Relaxed structures from a DFT study of Ti(CH3)Cl3 adsorbed on N/Ti-terminated TiN(100)

They can include metastable forms and reference structures, such as a clean host or a free molecule. Learned potentials proposed many of the starting structures, and made any amorphous part.

A slab (CCl3H3N48Ti49), relaxed in rev-vdW-DF2 with the first 48 atoms held:
104
Lattice="10.7848 0 0 -4.148 9.9552 0 0 0 25" pbc="T T F"
N 0.01 0 6
Ti 2.084 0.415 6
N 4.158 0.83 6
Ti 6.232 1.244 6
N 8.306 1.659 6
Ti -0.405 2.074 6
N 1.669 2.489 6
Ti 3.743 2.904 6
N 5.817 3.318 6
Ti 7.891 3.733 6
N -0.82 4.148 6
Ti 1.254 4.563 6
N 3.328 4.978 6
Ti 5.402 5.392 6
N 7.476 5.807 6
Ti -1.234 6.222 6
N 0.84 6.637 6
Ti 2.914 7.052 6
N 4.988 7.466 6
Ti 7.062 7.881 6
N -1.649 8.296 6
Ti 0.425 8.711 6
N 2.499 9.126 6
Ti 4.573 9.54 6
Ti 0.01 0 8.115
N 2.084 0.415 8.115
Ti 4.158 0.83 8.115
N 6.232 1.244 8.115
Ti 8.306 1.659 8.115
N -0.405 2.074 8.115
Ti 1.669 2.489 8.115
N 3.743 2.904 8.115
Ti 5.817 3.318 8.115
N 7.891 3.733 8.115
Ti -0.82 4.148 8.115
N 1.254 4.563 8.115
Ti 3.328 4.978 8.115
N 5.402 5.392 8.115
Ti 7.476 5.807 8.115
N -1.234 6.222 8.115
Ti 0.84 6.637 8.115
N 2.914 7.052 8.115
Ti 4.988 7.466 8.115
N 7.062 7.881 8.115
Ti -1.649 8.296 8.115
N 0.425 8.711 8.115
Ti 2.499 9.126 8.115
N 4.573 9.54 8.115
N 0.012 0.001 10.239
Ti 2.099 0.443 10.225
Ti 6.2 1.267 10.224
N 8.305 1.66 10.241
Ti -0.382 2.081 10.222
Ti 7.866 3.725 10.222
N -0.819 4.147 10.238
Ti 1.287 4.538 10.224
Ti 5.385 5.366 10.223
N 7.473 5.806 10.24
Ti -1.228 6.217 10.209
N 0.84 6.635 10.238
Ti 2.916 7.028 10.219
N 4.988 7.464 10.24
Ti 7.061 7.881 10.214
N -1.651 8.298 10.239
Ti 0.422 8.734 10.219
N 2.498 9.127 10.239
Ti 4.566 9.547 10.209
N 4.156 0.838 10.258
N 1.679 2.49 10.268
N 5.809 3.317 10.261
N 3.33 4.969 10.258
Ti 3.747 2.904 10.395
Ti 8.317 1.647 12.227
Ti -0.833 4.161 12.221
Ti 7.481 5.824 12.229
Ti 0.822 6.644 12.223
Ti 5.001 7.479 12.227
Ti -1.664 8.282 12.227
Ti 2.516 9.119 12.224
Ti 6.64 9.937 12.225
N 2.063 0.387 12.334
N 6.254 1.228 12.335
N 7.922 3.741 12.34
N 1.228 4.577 12.331
N 5.417 5.42 12.338
N 2.909 7.083 12.337
N 0.429 8.679 12.337
Ti 4.17 0.753 12.359
N -0.424 2.068 12.362
Ti 1.609 2.475 12.385
Ti 5.886 3.334 12.373
Ti 3.312 5.053 12.359
N -1.237 6.222 12.374
N 7.06 7.881 12.379
N 4.574 9.54 12.375
N 3.746 2.904 12.455
Ti 3.694 2.893 14.386
H 1.113 1.454 14.815
C 1.552 2.464 14.812
H 0.752 3.221 14.807
Cl 4.113 0.606 14.876
Cl 6.017 3.359 14.882
Cl 3.2 5.167 14.875
H 2.002 2.561 15.828

A slab (CCl3H3N48Ti49), relaxed in rev-vdW-DF2 with the first 48 atoms held:
104
Lattice="10.7848 0 0 -4.148 9.9552 0 0 0 25" pbc="T T F"
N 0.01 0 6
Ti 2.084 0.415 6
N 4.158 0.83 6
Ti 6.232 1.244 6
N 8.306 1.659 6
Ti -0.405 2.074 6
N 1.669 2.489 6
Ti 3.743 2.904 6
N 5.817 3.318 6
Ti 7.891 3.733 6
N -0.82 4.148 6
Ti 1.254 4.563 6
N 3.328 4.978 6
Ti 5.402 5.392 6
N 7.476 5.807 6
Ti -1.234 6.222 6
N 0.84 6.637 6
Ti 2.914 7.052 6
N 4.988 7.466 6
Ti 7.062 7.881 6
N -1.649 8.296 6
Ti 0.425 8.711 6
N 2.499 9.126 6
Ti 4.573 9.54 6
Ti 0.01 0 8.115
N 2.084 0.415 8.115
Ti 4.158 0.83 8.115
N 6.232 1.244 8.115
Ti 8.306 1.659 8.115
N -0.405 2.074 8.115
Ti 1.669 2.489 8.115
N 3.743 2.904 8.115
Ti 5.817 3.318 8.115
N 7.891 3.733 8.115
Ti -0.82 4.148 8.115
N 1.254 4.563 8.115
Ti 3.328 4.978 8.115
N 5.402 5.392 8.115
Ti 7.476 5.807 8.115
N -1.234 6.222 8.115
Ti 0.84 6.637 8.115
N 2.914 7.052 8.115
Ti 4.988 7.466 8.115
N 7.062 7.881 8.115
Ti -1.649 8.296 8.115
N 0.425 8.711 8.115
Ti 2.499 9.126 8.115
N 4.573 9.54 8.115
N 0.01 0.002 10.239
Ti 2.082 0.439 10.222
N 4.157 0.83 10.238
Ti 6.225 1.248 10.208
N 8.309 1.659 10.239
Ti -0.384 2.099 10.225
Ti 3.708 2.924 10.224
N 5.816 3.318 10.238
Ti 7.914 3.74 10.219
Ti 5.381 5.386 10.218
N 7.478 5.807 10.239
Ti -1.202 6.201 10.225
Ti 2.897 7.026 10.223
N 4.986 7.466 10.24
Ti 7.07 7.877 10.209
N -1.648 8.295 10.241
Ti 0.427 8.684 10.221
N 2.499 9.122 10.24
Ti 4.572 9.54 10.214
N 1.667 2.498 10.268
N -0.811 4.149 10.259
N 3.32 4.976 10.258
N 0.842 6.629 10.262
Ti 1.253 4.566 10.395
Ti 4.175 0.822 12.221
Ti 8.299 1.64 12.227
Ti 5.831 3.305 12.222
Ti 7.465 5.82 12.224
Ti 4.994 7.484 12.227
Ti -1.665 8.302 12.227
Ti 2.512 9.136 12.229
Ti 6.633 9.942 12.224
N -0.422 2.044 12.334
N 3.767 2.885 12.33
N 7.86 3.725 12.338
N 5.434 5.4 12.336
N -1.258 6.236 12.335
N 2.933 7.076 12.338
N 0.42 8.742 12.34
N 2.086 0.395 12.362
N 6.234 1.242 12.375
Ti 1.68 2.429 12.385
Ti -0.894 4.129 12.359
Ti 3.405 4.992 12.358
Ti 0.827 6.706 12.373
N 7.061 7.882 12.375
N 4.574 9.539 12.38
N 1.255 4.566 12.455
Ti 1.262 4.513 14.386
H 0.941 1.57 14.808
H 2.707 1.935 14.808
C 1.696 2.372 14.81
Cl -1.009 4.017 14.876
Cl 3.552 4.936 14.874
Cl 0.797 6.837 14.882
H 1.603 2.821 15.828
